Relaxed crystal structures

Ti3Pt (Pm-3n), relaxed in PBE:
{"group": "Pm-3n", "cell": {"a": 5.045}, "sites": [["Ti", "6c", 0.25, 0, 0.5], ["Pt", "2a", 0, 0, 0]]}

TiPt (Pmma), relaxed in PBE:
{"group": "Pmma", "cell": {"a": 4.632, "b": 2.775, "c": 4.881}, "sites": [["Ti", "2e", 0.25, 0, 0.198], ["Pt", "2f", 0.25, 0.5, 0.6884]]}

Ti3Pt5 (Ibam), relaxed in PBE:
{"group": "Ibam", "cell": {"a": 5.488, "b": 11.063, "c": 8.253}, "sites": [["Ti", "4a", 0, 0, 0.25], ["Ti", "8j", 0.2904, 0.1448, 0], ["Pt", "4b", 0.5, 0, 0.25], ["Pt", "8g", 0, 0.2433, 0.25], ["Pt", "8j", 0.2876, 0.3961, 0]]}

TiPt3 (P63/mmc), relaxed in PBE:
{"group": "P6_3/mmc", "cell": {"a": 5.589, "c": 9.101}, "sites": [["Ti", "2a", 0, 0, 0], ["Ti", "2c", "1/3", "2/3", 0.25], ["Pt", "6g", 0.5, 0, 0], ["Pt", "6h", 0.8333, 0.6666, 0.25]]}

TiPt (Pm-3m), relaxed in PBE:
{"group": "Pm-3m", "cell": {"a": 3.18}, "sites": [["Ti", "1a", 0, 0, 0], ["Pt", "1b", 0.5, 0.5, 0.5]]}

Ti3Pt4 (R-3), relaxed in PBE:
{"group": "R-3", "cell": {"a": 11.944, "c": 5.437}, "sites": [["Ti", "18f", 0.0458, 0.2214, 0.2154], ["Pt", "18f", 0.2646, 0.2116, 0.2997], ["Pt", "3a", 0, 0, 0], ["Pt", "3b", 0, 0, 0.5]]}

TiPt (Cmcm), relaxed in PBE:
{"group": "Cmcm", "cell": {"a": 2.875, "b": 10.097, "c": 4.434}, "sites": [["Ti", "4c", 0, 0.1499, 0.25], ["Pt", "4c", 0, 0.409, 0.25]]}

TiPt2 (Cmmm), relaxed in PBE:
{"group": "Cmmm", "cell": {"a": 11.991, "b": 3.969, "c": 3.905}, "sites": [["Ti", "4g", 0.3396, 0, 0], ["Pt", "4h", 0.17, 0, 0.5], ["Pt", "2c", 0.5, 0, 0.5], ["Pt", "2a", 0, 0, 0]]}

TiPt (I41/amd), relaxed in PBE:
{"group": "I4_1/amd", "origin": 1, "cell": {"a": 3.886, "c": 8.273}, "sites": [["Ti", "4a", 0, 0, 0], ["Pt", "4b", 0, 0, 0.5]]}

Ti2Pt3 (I41/a), relaxed in PBE:
{"group": "I4_1/a", "origin": 1, "cell": {"a": 8.72, "c": 8.25}, "sites": [["Ti", "16f", 0.4101, 0.1901, 0.9859], ["Pt", "16f", 0.1106, 0.3002, -0.0103], ["Pt", "4a", 0, 0, 0], ["Pt", "4b", 0, 0, 0.5]]}
